Relaxed crystal structures

Ge2TaSe4 (P-6m2), relaxed in r2SCAN+rVV10:
{"group": "P-6m2", "cell": {"a": 3.542, "c": 15.726}, "sites": [["Ge", "2g", 0, 0, 0.2894], ["Ta", "1c", "1/3", "2/3", 0], ["Se", "2i", "-1/3", "1/3", 0.1037], ["Se", "2i", "2/3", "1/3", 0.3818]]}

Ge2TaSe4 (P3m1), relaxed in r2SCAN+rVV10:
{"group": "P3m1", "cell": {"a": 3.584, "c": 14.18}, "sites": [["Ta", "1a", 0, 0, 0], ["Se", "1b", "1/3", "2/3", 0.1143], ["Se", "1b", "1/3", "2/3", 0.8857], ["Se", "1a", 0, 0, 0.3337], ["Ge", "1b", "1/3", "2/3", 0.4321], ["Ge", "1c", "2/3", "1/3", 0.5713], ["Se", "1a", 0, 0, 0.6695]]}

GeSe (R-3m), no spin, relaxed in r2SCAN+rVV10:
{"group": "R-3m", "cell": {"a": 3.757, "c": 23.292}, "sites": [["Ge", "6c", 0, 0, 0.3748], ["Se", "6c", 0, 0, 0.0988]]}

Ge2TaSe4 (P1), relaxed in r2SCAN+rVV10:
{"group": "P1", "cell": {"a": 10.788, "b": 5.874, "c": 15.112, "alpha": 88.6, "beta": 89.96, "gamma": 90.03}, "sites": [["Ta", "1a", 0, 0, 0], ["Ta", "1a", 0.3301, 0.0045, -0.002], ["Ta", "1a", 0.6698, 0.0046, -0.0017], ["Ta", "1a", 0.161, 0.5206, -0.0014], ["Ta", "1a", 0.5068, 0.5175, -0.0021], ["Ta", "1a", 0.8337, 0.5176, -0.0001], ["Se", "1a", -0.0002, 0.3374, 0.108], ["Se", "1a", 0.3344, 0.3462, 0.1035], ["Se", "1a", 0.6677, 0.3387, 0.107], ["Se", "1a", 0.1668, 0.8423, 0.1099], ["Se", "1a", 0.4992, 0.8467, 0.1068], ["Se", "1a", 0.8328, 0.8413, 0.1108], ["Se", "1a", -0.0009, 0.349, 0.8921], ["Se", "1a", 0.3339, 0.3599, 0.8936], ["Se", "1a", 0.669, 0.3536, 0.8902], ["Se", "1a", 0.1662, 0.8573, 0.8878], ["Se", "1a", 0.4996, 0.8616, 0.8899], ["Se", "1a", 0.8344, 0.8533, 0.8889], ["Ge", "1a", 0.0308, 0.0885, 0.3179], ["Ge", "1a", 0.5328, -0.0752, 0.28], ["Ge", "1a", 0.3003, 0.4234, 0.2761], ["Ge", "1a", 0.8026, 0.5881, 0.3183], ["Se", "1a", 0.3136, 0.0109, 0.3164], ["Se", "1a", 0.8035, 0.161, 0.3232], ["Se", "1a", 0.0299, 0.6611, 0.3232], ["Se", "1a", 0.5189, 0.5108, 0.3162], ["Ge", "1a", 0.299, 0.0545, 0.4994], ["Ge", "1a", 0.7938, 0.0876, 0.4981], ["Ge", "1a", 0.0391, 0.5887, 0.4982], ["Ge", "1a", 0.5332, 0.5546, 0.4989], ["Se", "1a", 0.0466, 0.1331, 0.4987], ["Se", "1a", 0.5454, 0.1129, 0.5054], ["Se", "1a", 0.2872, 0.6143, 0.5064], ["Se", "1a", 0.786, 0.6338, 0.4988], ["Ge", "1a", 0.0388, 0.0598, 0.6773], ["Ge", "1a", 0.5381, 0.0467, 0.6772], ["Ge", "1a", 0.2951, 0.5472, 0.6785], ["Ge", "1a", 0.794, 0.5598, 0.6775], ["Se", "1a", 0.2998, 0.1124, 0.6773], ["Se", "1a", 0.803, 0.136, 0.6798], ["Se", "1a", 0.0296, 0.6365, 0.6803], ["Se", "1a", 0.5334, 0.6124, 0.6774]]}

Ge2TaSe4 (P-3m1), relaxed in r2SCAN+rVV10:
{"group": "P-3m1", "cell": {"a": 10.879, "c": 14.094}, "sites": [["Ta", "1a", 0, 0, 0], ["Ta", "6g", 0.3054, 0, 0], ["Ta", "2d", "1/3", "2/3", 0.0113], ["Se", "6i", 0.1079, -0.1079, 0.1223], ["Se", "6i", 0.4485, -0.4485, 0.1036], ["Se", "6i", 0.778, -0.778, 0.1084], ["Se", "2c", 0, 0, 0.3344], ["Se", "12j", 0.3338, 0.0004, 0.3327], ["Se", "2d", "1/3", "2/3", 0.3314], ["Se", "2d", "1/3", "2/3", 0.6675], ["Ge", "6i", 0.2225, -0.2225, 0.43], ["Ge", "6i", 0.5557, -0.5557, 0.4307], ["Ge", "6i", 0.8885, -0.8885, 0.4312]]}

Ge2TaSe4 (P3), relaxed in r2SCAN+rVV10:
{"group": "P3", "cell": {"a": 10.229, "c": 14.802}, "sites": [["Ge", "1a", 0, 0, 0.082], ["Ge", "1a", 0, 0, 0.922], ["Ta", "3d", 0.3463, -0.0042, 0.0022], ["Ta", "3d", 0.6518, -0.0015, 0.0022], ["Ta", "1b", "1/3", "2/3", 0.0022], ["Ta", "1c", "2/3", "1/3", 0.0022], ["Se", "3d", 0.1254, 0.8732, 0.1238], ["Se", "3d", 0.4416, 0.5565, 0.1206], ["Se", "3d", 0.7808, 0.2222, 0.1135], ["Se", "3d", 0.1254, 0.8731, 0.8804], ["Se", "3d", 0.4416, 0.5565, 0.8838], ["Se", "3d", 0.7809, 0.2222, 0.8909], ["Se", "1a", 0, 0, 0.3488], ["Se", "3d", 0.1425, 0.4278, 0.3489], ["Se", "3d", 0.4285, 0.2871, 0.3496], ["Se", "1a", 0, 0, 0.6571], ["Se", "3d", 0.1434, 0.4294, 0.6554], ["Se", "3d", 0.4287, 0.2882, 0.6553], ["Ge", "1b", "1/3", "2/3", 0.4365], ["Ge", "3d", 0.4759, 0.095, 0.4371], ["Ge", "3d", 0.7613, 0.9516, 0.4371], ["Ge", "1c", "2/3", "1/3", 0.5679], ["Ge", "3d", 0.5234, 0.9042, 0.5671], ["Ge", "3d", 0.2378, 0.0478, 0.5685]]}

Ge2TaSe4 (P3m1), relaxed in r2SCAN+rVV10:
{"group": "P3m1", "cell": {"a": 7.165, "c": 14.146}, "sites": [["Ta", "1a", 0, 0, 0], ["Ta", "3d", 0.4981, -0.4981, 0], ["Se", "1c", "2/3", "1/3", 0.1135], ["Se", "1c", "2/3", "1/3", 0.8866], ["Se", "3d", 0.1664, -0.1664, 0.1147], ["Se", "3d", 0.1664, -0.1664, 0.8853], ["Se", "1a", 0, 0, 0.3333], ["Se", "3d", 0.5, -0.5, 0.3332], ["Ge", "1c", "2/3", "1/3", 0.4319], ["Ge", "3d", 0.1667, -0.1667, 0.4319], ["Ge", "1b", "1/3", "2/3", 0.5721], ["Ge", "3d", 0.8333, -0.8333, 0.5721], ["Se", "1a", 0, 0, 0.6705], ["Se", "3d", 0.5, -0.5, 0.6705]]}

Ge2TaSe4 (C2/m), relaxed in r2SCAN+rVV10:
{"group": "C2/m", "cell": {"a": 18.82, "b": 3.625, "c": 14.058, "beta": 89.79}, "sites": [["Ta", "2a", 0, 0, 0], ["Ta", "4i", 0.3496, 0, 0.0008], ["Se", "4i", 0.1106, 0, 0.1176], ["Se", "4i", 0.4498, 0, 0.1182], ["Se", "4i", 0.7783, 0, 0.0985], ["Se", "4i", 0.0006, 0, 0.3331], ["Se", "4i", 0.3336, 0, 0.3308], ["Se", "4i", 0.6673, 0, 0.3321], ["Ge", "4i", 0.2227, 0, 0.4301], ["Ge", "4i", 0.5562, 0, 0.4311], ["Ge", "4i", 0.8886, 0, 0.4297]]}

Ge2TaSe4 (P-3m1), relaxed in r2SCAN+rVV10:
{"group": "P-3m1", "cell": {"a": 3.601, "c": 142.856}, "sites": [["Ta", "2c", 0, 0, 0.0222], ["Ta", "2c", 0, 0, 0.0665], ["Ta", "2c", 0, 0, 0.1108], ["Ta", "2c", 0, 0, 0.1551], ["Ta", "2c", 0, 0, 0.1993], ["Se", "2d", "1/3", "2/3", 0.0108], ["Se", "2d", "1/3", "2/3", 0.0335], ["Se", "2d", "2/3", "1/3", 0.0551], ["Se", "2d", "2/3", "1/3", 0.0779], ["Se", "2d", "1/3", "2/3", 0.0995], ["Se", "2d", "1/3", "2/3", 0.1222], ["Se", "2d", "2/3", "1/3", 0.1438], ["Se", "2d", "2/3", "1/3", 0.1665], ["Se", "2d", "1/3", "2/3", 0.188], ["Se", "2d", "1/3", "2/3", 0.2107], ["Se", "2c", 0, 0, 0.2317], ["Ge", "2d", "2/3", "1/3", 0.2414], ["Ge", "2d", "1/3", "2/3", 0.2551], ["Se", "2c", 0, 0, 0.2649], ["Se", "2d", "2/3", "1/3", 0.2878], ["Ge", "2d", "1/3", "2/3", 0.2975], ["Ge", "2c", 0, 0, 0.3112], ["Se", "2d", "2/3", "1/3", 0.3209], ["Se", "2d", "1/3", "2/3", 0.3437], ["Ge", "2c", 0, 0, 0.3535], ["Ge", "2d", "2/3", "1/3", 0.3671], ["Se", "2d", "1/3", "2/3", 0.3769], ["Se", "2c", 0, 0, 0.3996], ["Ge", "2d", "2/3", "1/3", 0.4093], ["Ge", "2d", "1/3", "2/3", 0.423], ["Se", "2c", 0, 0, 0.4328], ["Se", "2d", "2/3", "1/3", 0.4554], ["Ge", "2d", "1/3", "2/3", 0.4652], ["Ge", "2c", 0, 0, 0.4789], ["Se", "2d", "2/3", "1/3", 0.4887]]}

Ge2TaSe4 (Pbam), relaxed in r2SCAN+rVV10:
{"group": "Pbam", "cell": {"a": 8.859, "b": 10.967, "c": 7.269}, "sites": [["Ta", "4e", 0, 0, 0.2108], ["Ge", "4g", 0.2957, 0.2639, 0], ["Ge", "4h", 0.2955, 0.2877, 0.5], ["Se", "4g", 0.2344, 0.0013, 0], ["Se", "4h", 0.1957, 0.0135, 0.5], ["Se", "8i", 0.4927, 0.2617, 0.2469]]}

TaSe2 (P-3m1), no spin, relaxed in r2SCAN+rVV10:
{"group": "P-3m1", "cell": {"a": 10.476, "c": 6.328}, "sites": [["Ta", "1a", 0, 0, 0], ["Ta", "6g", 0.3107, 0, 0], ["Ta", "2d", "1/3", "2/3", 0.0117], ["Se", "6i", 0.1095, -0.1095, 0.2762], ["Se", "6i", 0.4474, -0.4474, 0.2412], ["Se", "6i", 0.7783, -0.7783, 0.2553]]}

Ge2TaSe4 (P63/mmc), relaxed in r2SCAN+rVV10:
{"group": "P6_3/mmc", "cell": {"a": 3.584, "c": 28.222}, "sites": [["Ge", "4f", "1/3", "2/3", 0.0351], ["Ta", "2b", 0, 0, 0.25], ["Se", "4e", 0, 0, 0.0845], ["Se", "4f", "1/3", "2/3", 0.6927]]}
